Relaxed structures: amorphous Si70Al30 oxynitride with 67% N

A learned potential made each cell by melting and quenching, and DFT then relaxed it at 0 K.

A cell of the glass, with its volume free (Al13N39O19Si29), relaxed in r2SCAN+rVV10:
100
Lattice="10.4383 0 0 0 10.4383 0 0 0 10.4383" pbc="T T T"
Si 3.021 1.728 0.056
O 9.402 4.559 0.139
Al 3.118 4.743 0.228
N 5.054 9.277 0.221
Si 7.84 4.397 0.623
O 1.313 5.131 0.636
Si 3.977 8.076 0.775
Al 5.737 0.493 0.887
N 7.339 6.065 0.874
N 2.326 8.566 0.926
N 7.619 0.575 1.397
O 3.174 1.856 1.65
O 7.807 3.707 2.203
N 3.111 4.705 2.235
O 4.411 7.489 2.249
Si 1.423 5.362 2.312
Al 8.313 1.998 2.536
Si 1.666 8.63 2.462
Al 7.281 6.651 2.66
O 6.698 8.32 2.723
N 5.444 0.199 2.799
Si 3.322 3.002 2.828
N 1.114 6.963 2.785
N 0.115 9.246 2.893
Al 7.35 9.915 2.874
N 10.004 1.775 3.234
O 0.518 4.337 3.152
Al 4.295 5.904 3.162
Al 5.007 8.928 3.243
N 4.93 3.006 3.309
O 6.015 5.535 3.261
Si 10.187 7.665 3.634
N 2.808 9.325 3.574
Al 6.578 3.86 3.713
N 8.774 6.667 3.702
Si 10.081 0.161 3.878
Si 5.416 1.506 3.895
N 2.237 2.358 3.962
Si 0.617 2.921 3.995
N 7.093 1.948 4.106
N 8.49 10.162 4.258
N 3.472 6.56 4.622
Al 2.464 0.606 4.664
Si 3.278 8.248 4.887
N 4.904 8.794 5.051
Si 7.801 0.868 5.316
N 10.239 7.871 5.337
N 0.619 0.376 5.384
N 4.305 1.137 5.444
O 7.046 4.28 5.404
Si 8.955 6.776 5.423
N 0.256 3.184 5.676
N 4.405 4.253 6.096
O 1.783 5.301 6.104
Si 3.36 5.682 6.076
O 7.569 7.245 6.21
N 2.43 8.823 6.228
Si 5.149 10.018 6.16
N 6.653 0.18 6.319
O 9.486 5.5 6.294
Al 0.594 9.105 6.395
Si 10.347 1.701 6.492
N 8.68 1.535 6.617
Si 4.188 2.585 6.557
Si 6.046 4.218 6.618
Si 0.388 4.64 6.582
O 2.853 2.588 7.384
N 3.832 6.676 7.403
Si 3.365 8.335 7.538
N 5.747 2.702 7.627
Al 7.233 1.189 7.732
O 6.345 5.406 7.727
Si 7.284 6.785 7.711
N 4.672 9.48 7.737
N 0.625 1.669 8.003
N 10.352 9.237 8.114
N 0.662 4.419 8.31
Si 1.615 2.948 8.449
N 8.615 6.688 8.726
O 2.444 8.579 8.823
Al 4.807 6.155 8.856
N 6.255 7.56 8.963
Al 0.601 0.261 9.119
Si 9.725 8.021 9.066
Si 5.744 9.291 9.072
N 6.975 0.088 9.237
Si 5.624 3.097 9.415
O 4.68 4.48 9.618
N 0.492 6.944 9.685
Si 0.176 5.242 9.769
O 2.189 0.508 9.941
N 2.437 3.167 9.906
Si 2.009 7.589 9.998
N 7.092 3.313 10.056
Si 7.644 7.216 10.132
O 9.72 0.602 10.204
O 4.79 1.766 10.189
N 3.536 6.648 10.241
N 8.619 8.6 10.389
Si 8.321 10.32 10.401

A cell of the glass, with its volume free (Al12N38O19Si29), relaxed in r2SCAN+rVV10:
98
Lattice="10.3613 0 0 0 10.3613 0 0 0 10.3613" pbc="T T T"
N 0.814 2.141 0.193
Si 2.412 2.621 0.172
Al 4.759 4.239 0.301
N 4.796 9.826 0.265
Si 8.584 10.078 0.322
Si 7.134 3.491 0.496
N 5.648 2.438 0.772
O 0.2 7.557 0.819
N 6.422 4.938 0.873
Si 0.075 5.874 1.167
N 5.986 7.654 1.33
O 9.912 10.19 1.31
O 1.957 10.164 1.391
Si 2.983 6.683 1.465
N 7.307 10.272 1.462
N 1.683 5.586 1.559
Al 0.631 1.252 1.764
O 7.933 2.866 1.815
O 4.247 5.6 1.761
Al 0.799 8.921 1.849
Al 3.615 9.665 1.792
O 2.724 2.749 1.935
Si 5.877 6.067 1.92
Al 6.597 1.517 2.213
Si 6.973 8.763 2.212
O 0.167 3.118 2.412
N 9.449 5.633 2.546
Al 1.65 4.135 2.641
N 2.968 7.996 2.566
O 8.328 8.032 2.709
N 4.233 0.643 2.899
Al 9.008 3.841 2.889
Si 2.879 1.654 3.322
N 1.201 1.115 3.532
O 6.34 5.948 3.481
Si 9.459 7.114 3.482
N 0.471 8.195 3.512
O 6.042 8.999 3.518
N 6.506 1.665 4.112
Si 2.115 7.947 4.131
N 1.728 3.972 4.39
Si 4.95 0.983 4.466
Al 0.443 2.703 4.523
N 8.957 3.014 4.535
N 3.638 2.062 4.812
Si 5.822 5.898 5.016
O 2.283 6.646 5.024
Al 0.986 0.028 5.069
N 9.114 6.861 5.133
Si 6.208 8.919 5.115
N 2.493 9.341 5.096
Si 7.68 2.22 5.218
O 4.5 5.1 5.248
O 7.792 9.229 5.346
Al 2.727 5.021 5.485
O 5.741 7.429 5.658
N 5.108 10.063 5.674
O 1.076 1.706 5.935
O 7.001 5.262 5.999
Si 8.985 8.357 6.046
Si 2.655 2.29 6.226
N 10.304 9.374 6.344
Si 3.531 9.82 6.338
Si 8.436 5.974 6.415
N 7.517 2.067 6.864
N 2.674 3.791 6.968
N 3.251 0.97 7.114
O 9.224 4.916 7.295
N 8.35 7.401 7.395
Si 0.89 9.23 7.744
O 7.282 9.707 7.799
N 3.312 6.208 7.904
N 2.855 9.07 7.904
Al 5.147 6.249 8.048
Al 6.441 3.153 8.122
Si 7.434 0.908 8.164
Si 3.394 4.481 8.303
O 10.236 3.014 8.399
N 5.178 4.461 8.474
Si 7.445 8.279 8.533
N 0.964 0.335 8.603
Si 2.678 0.446 8.603
N 0.855 7.769 8.643
N 5.951 1.439 8.731
Si 2.614 7.489 8.745
Si 9.288 4.289 8.803
N 5.902 7.657 8.883
Si 10.315 1.6 9.207
N 7.812 3.646 9.328
N 8.733 0.892 9.412
Si 9.875 7.359 9.622
N 3.346 1.387 9.83
N 8.572 8.495 9.838
N 3.054 4.059 9.943
N 9.81 5.615 9.897
Si 5.04 1.097 10.087
N 3.429 7.454 10.308
Si 5.074 8.201 10.31

A cell of the glass, with its volume free (Al12N38O19Si29), relaxed in r2SCAN+rVV10:
98
Lattice="10.3898 0 0 0 10.3898 0 0 0 10.3898" pbc="T T T"
N 0.287 1.175 0.122
N 3.587 7.65 0.19
O 5.929 5.652 0.348
Si 8.594 8.32 0.322
Al 7.927 2.782 0.4
Si 3.193 3.252 0.37
N 1.316 3.407 0.438
O 1.428 9.216 0.432
O 7.444 9.456 0.602
N 3.253 4.826 1.042
Si 7.503 5.742 0.99
Si 7.067 0.554 1.125
Si 1.505 5.01 1.127
Al 4.432 6.249 1.131
N 3.036 1.754 1.228
N 8.304 4.298 1.151
Si 4.17 0.45 1.268
Si 2.546 8.451 1.263
Si 1.306 1.851 1.374
N 8.345 1.485 1.718
N 9.42 8.063 1.74
N 5.667 0.773 2.099
N 3.548 9.567 2.128
N 0.722 5.23 2.671
Al 9.661 6.413 2.666
N 5.142 7.11 2.665
N 7.687 5.963 2.78
N 2.343 7.607 2.785
N 0.705 1.792 2.945
Al 7.744 4.011 2.87
O 6.186 3.294 3.017
Si 9.348 1.533 3.114
Si 3.987 8.254 3.146
Si 8.935 8.748 3.218
Si 5.628 1.845 3.449
Si 6.577 7.004 3.612
O 7.37 8.459 3.615
O 4.077 2.165 3.832
N 9.34 10.278 3.797
N 8.799 2.976 3.929
O 3.036 4.503 4.093
N 10.051 7.652 4.072
Si 1.472 4.965 4.202
Si 1.413 7.853 4.198
Al 1.292 2.066 4.719
O 4.173 8.568 4.72
Si 3.811 3.329 4.957
N 6.205 1.353 5.061
N 1.587 6.403 5.186
N 1.508 9.21 5.24
Si 10.277 9.873 5.199
N 0.604 3.82 5.31
Si 9.223 3.868 5.285
O 9.051 5.501 5.289
N 6.209 6.683 5.278
N 0.18 1.043 5.76
N 5.252 3.907 5.806
Al 10.046 6.876 5.835
N 2.676 2.619 5.936
Si 5.095 7.866 5.881
Si 6.44 2.69 6.141
Si 5.414 0.36 6.282
O 9.435 8.793 6.29
O 3.834 0.358 6.396
Si 5.58 5.499 6.431
O 5.904 9.196 6.436
N 8.021 3.343 6.51
N 4.149 6.591 6.671
Si 2.381 6.399 6.81
Si 1.607 3.546 6.863
Al 2.486 9.758 6.851
Si 0.093 1.139 7.405
N 0.894 7.244 7.485
N 5.99 1.521 7.583
N 2.038 4.958 7.665
N 6.65 5.32 7.832
Al 10.29 8.711 7.823
O 9.007 0.654 7.926
N 0.682 2.62 7.92
Si 8.148 4.405 7.935
O 9.457 5.358 7.972
O 3.302 8.751 8.027
N 1.023 10.19 8.106
Al 7.716 1.626 8.435
Al 0.642 5.816 8.642
O 5.653 8.034 8.93
N 8.568 3.153 9.104
Si 5.184 1.455 9.242
Al 6.468 6.566 9.18
Si 4.238 8.689 9.349
O 9.653 8.975 9.519
Al 0.036 2.797 9.578
O 4.263 2.812 9.551
Si 0.583 10.105 9.814
N 4.455 0.021 9.929
N 6.717 1.513 10.075
N 8 6.859 10.174
O 0.804 5.955 10.384

A cell of the glass, with its volume free (Al13N39O19Si29), relaxed in r2SCAN+rVV10:
100
Lattice="10.4033 0 0 0 10.4033 0 0 0 10.4033" pbc="T T T"
O 6.967 7.577 0.05
N 3.251 4.351 0.154
O 2.115 6.588 0.828
Si 5.503 6.831 0.771
N 6.751 2.733 0.89
Si 9.101 0.116 1.022
Si 9.946 3.216 0.952
O 2.212 0.442 1.086
Si 6.411 1.068 1.093
N 10.094 1.515 1.37
N 5.965 5.388 1.45
Si 3.643 1.443 1.59
Al 7.003 8.657 1.642
N 7.594 0.008 1.694
N 10.267 9.391 1.695
O 0.734 3.991 1.752
Al 2.518 4.021 1.847
O 8.712 4.127 1.873
N 5.313 8.121 1.857
Si 6.793 4.073 1.954
Si 0.884 0.375 2.111
N 5.05 0.691 2.123
Si 1.878 6.787 2.431
N 0.183 6.677 2.567
N 3.165 2.603 2.753
Si 9.759 8.126 2.817
Al 9.977 4.96 2.877
N 8.095 7.888 2.872
O 2.34 5.293 3.141
N 2.832 7.822 3.311
O 6.551 3.621 3.486
Al 4.667 7.767 3.482
N 1.588 0.215 3.598
Al 5.395 0.375 3.91
Al 2.564 9.242 4.328
N 0.169 4.115 4.402
O 5.942 7.027 4.415
Si 7.499 7.403 4.392
O 10.187 8.557 4.37
N 6.905 1.03 4.543
Al 3.299 2.848 4.71
Si 1.53 5.041 4.7
Si 6.71 2.696 4.844
N 4.327 9.615 4.896
Si 1 0.613 5.131
N 8.731 6.423 5.13
N 9.809 0.957 5.265
O 1.143 6.5 5.27
Al 9.773 2.772 5.361
Si 10.15 7.305 5.432
Al 8.166 0.234 5.545
N 5.017 2.698 5.515
O 7.565 8.751 5.462
N 2.731 4.465 5.65
N 8.076 3.25 5.694
N 2.114 1.757 5.758
O 1.565 9.606 5.944
Al 8.257 4.99 6.17
O 6.606 5.272 6.495
Si 4.344 9.518 6.654
O 0.047 7.87 6.952
Si 4.68 2.338 7.119
Si 7.147 8.703 7.108
O 0.234 2.773 7.229
Si 2.93 4.919 7.275
N 3.139 8.335 7.276
N 7.749 10.253 7.328
Si 1.775 2.122 7.375
N 5.514 8.488 7.414
Si 1.468 8.621 7.37
N 4.542 0.68 7.544
O 9.405 4.84 7.624
N 4.384 5.744 7.593
N 3.103 3.181 7.87
Si 5.896 4.987 7.866
O 7.82 7.472 7.894
Si 4.354 7.406 8.141
Si 9.503 3.274 8.349
N 5.438 3.31 8.449
N 1.913 5.732 8.503
O 1.661 1.068 8.563
N 8.249 2.241 8.739
Si 7.854 0.568 8.823
Al 0.114 5.558 8.99
N 1.119 8.924 9.03
N 7.066 5.187 9.14
Si 4.769 0.45 9.283
Si 7.843 6.699 9.34
Si 3.894 3.231 9.496
Al 6.979 3.328 9.58
Si 9.99 8.608 9.592
N 9.524 6.98 9.719
O 3.815 9.632 9.668
Al 2.196 10.267 9.712
N 6.373 0.529 9.777
N 10.138 3.859 9.799
N 4.35 6.909 9.823
N 9.011 10 9.768
Si 2.926 5.933 9.968
N 3.986 1.745 10.264

A cell of the glass, with its volume free (Al12N38O19Si29), relaxed in r2SCAN+rVV10:
98
Lattice="10.3276 0 0 0 10.3276 0 0 0 10.3276" pbc="T T T"
N 4.56 3.103 0.185
N 9.284 3.09 0.264
Si 8.038 6.831 0.258
Al 4.928 7.523 0.307
N 3.077 0.834 0.57
Al 4.486 10.007 0.634
Si 2.14 5.777 0.683
Si 10.27 1.795 0.849
N 3.411 6.894 0.972
Si 9.87 9.029 1.041
O 8.406 5.492 1.139
N 8.5 8.043 1.305
N 9.411 0.363 1.406
Si 3.916 2.071 1.427
Si 8.428 3.937 1.414
N 6.842 3.265 1.503
O 5.211 1.018 1.728
O 0.82 2.516 2.007
O 0.776 8.566 1.981
N 4.956 8.776 2.014
N 1.624 5.481 2.269
Si 3.986 7.363 2.543
N 3.451 2.819 2.887
Al 1.739 3.771 2.914
Si 8.82 0.203 3.01
O 4.967 6.201 3.018
Si 7.071 2.707 3.052
N 8.698 3.439 3.106
Al 1.084 7.211 3.054
Al 8.268 7.437 3.087
Al 5.672 10.235 3.065
O 7.322 1.045 3.175
O 9.789 6.56 3.268
O 8.287 9.139 3.611
O 2.865 7.794 3.698
N 10.051 0.86 3.981
Al 9.294 5.138 4.112
Si 9.812 2.547 4.193
Al 5.756 5.294 4.241
N 7.465 6.017 4.178
Si 4.297 2.395 4.314
N 6.026 3.25 4.33
N 4.828 0.76 4.462
N 0.612 3.786 4.532
N 0.631 8.274 4.951
Si 0.36 10.04 5.183
Al 2.464 8.66 5.282
N 1.968 0.079 5.598
N 8.725 2.632 5.57
N 4.34 5.55 5.551
O 6.563 9.558 5.618
N 3.488 2.861 5.733
Si 7.065 3.003 5.9
N 9.757 5.646 5.87
Si 5.518 0.452 5.978
Al 7.775 6.127 6.04
Si 10.078 7.34 6.125
N 8.459 7.78 6.296
Si 0.416 4.263 6.366
N 9.416 10.3 6.372
Al 2.407 1.58 6.534
Si 3.524 4.377 6.519
Si 7.983 9.333 6.543
N 6.992 4.525 6.583
Si 4.624 6.829 6.572
O 0.687 2.232 6.701
Si 9.478 1.62 6.801
N 6.412 1.679 6.776
N 3.554 8.081 6.751
O 4.363 0.193 7.12
N 1.933 4.761 7.101
N 6.027 6.715 7.484
O 0.54 7.626 7.523
N 4.478 4.33 8.024
Si 6.143 4.907 7.999
Si 3.734 9.284 8.005
N 10.057 4.237 8.128
N 7.299 9.668 8.097
N 8.637 1.888 8.229
Si 7.156 1.026 8.271
O 2.846 2.112 8.446
O 2.334 9.936 8.547
Si 1.201 4.916 8.736
Al 6.452 8.145 8.695
Si 8.807 3.429 8.965
Si 0.072 7.511 9.065
Si 3.567 3.51 9.228
N 7.081 4.032 9.2
O 8.866 6.904 9.154
N 4.73 8.931 9.367
Si 2.194 0.927 9.496
O 6.419 1.433 9.668
N 1.096 6.35 9.71
O 0.691 1.335 9.804
O 0.031 8.942 9.81
N 2.272 4.288 9.95
N 6.466 6.922 10.084
Si 6.224 2.966 10.284

A cell of the glass, with its volume free (Al13N39O19Si29), relaxed in r2SCAN+rVV10:
100
Lattice="10.4356 0 0 0 10.4356 0 0 0 10.4356" pbc="T T T"
Si 0.404 5.635 0.016
Si 4.633 10.273 0.181
O 7.681 0.29 0.564
N 1.613 1.536 0.568
Si 0.24 2.519 0.648
N 0.848 7.006 0.859
O 0.697 4.086 1.175
Al 2.681 7.034 1.402
N 5.789 4.745 1.594
N 4.579 7.362 1.719
O 0.247 9.579 1.664
N 5.031 10.181 1.938
N 3.037 5.286 1.967
Al 1.151 0.57 2.059
Si 0.371 8.071 2.118
Al 7.02 10.41 2.131
O 10.148 1.799 2.171
Si 4.615 5.746 2.337
O 8.686 4.206 2.47
Si 1.802 4.34 2.514
Si 7.124 4.69 2.651
Al 5.36 8.488 2.946
O 7.42 6.238 3.004
N 7.157 8.811 2.955
N 7.502 1.427 3.114
N 1.843 7.729 3.114
N 2.486 0.255 3.18
Si 4.139 0.303 3.293
O 2.276 2.971 3.264
N 9.8 7.537 3.429
Si 9.138 1.56 3.539
N 0.695 5.081 3.568
Si 8.086 7.59 3.59
Si 9.582 4.412 3.854
N 4.722 1.737 3.979
N 6.447 3.843 3.97
O 4.967 6.076 3.953
Si 0.779 6.711 4.103
O 9.724 0.236 4.237
Si 6.42 2.147 4.189
Al 2.375 9.187 4.154
Si 3.325 2.629 4.493
N 4.342 9.237 4.458
N 9.539 2.876 4.568
Si 5.345 4.785 4.902
O 3.862 4.098 5.006
O 9.101 5.297 5.114
O 7.766 7.43 5.214
N 1.365 9.323 5.643
N 1.421 6.598 5.743
N 6.924 1.834 5.82
Al 10.275 10.268 5.827
N 2.723 2.012 5.955
Si 4.761 9.194 6.197
Si 9.626 3.084 6.264
Al 7.888 5.585 6.347
N 6.165 4.852 6.361
Si 1.713 5.197 6.607
Si 1.87 8.092 6.632
Si 7.852 8.272 6.631
N 6.497 9.325 6.563
N 0.762 3.84 6.746
N 10.253 1.517 6.845
O 4.704 0.291 6.905
Si 6.678 3.278 6.858
O 9.241 9.193 6.867
Si 6.454 0.642 7.042
Si 1.417 2.217 6.972
N 3.568 8.335 7.121
N 8.364 3.732 7.277
Al 3.915 1.785 7.391
O 3.029 5.258 7.517
N 8.069 6.881 7.581
N 5.582 2.39 7.826
N 1.314 7.955 8.237
O 2.314 1.712 8.35
N 7.524 0.649 8.515
Al 9.452 1.185 8.639
Al 10.143 8.798 8.645
Si 2.909 8.381 8.813
N 0.306 10.422 9.061
Al 8.663 3.962 9.218
Si 3.21 5.485 9.165
Si 8.102 6.824 9.295
Al 6.353 1.993 9.486
Si 1.759 0.577 9.63
O 1.678 5.091 9.575
N 8.554 8.465 9.597
N 9.774 2.634 9.709
O 4.449 4.589 9.674
N 9.33 5.62 9.725
N 3.522 7.074 9.744
Si 7.402 9.721 9.748
N 3.057 9.832 9.823
N 7.058 3.568 9.924
N 6.586 6.336 9.924
N 5.762 9.188 9.902
O 4.916 1.361 10.222
Si 5.999 4.777 10.311
Al 5.286 7.499 10.386
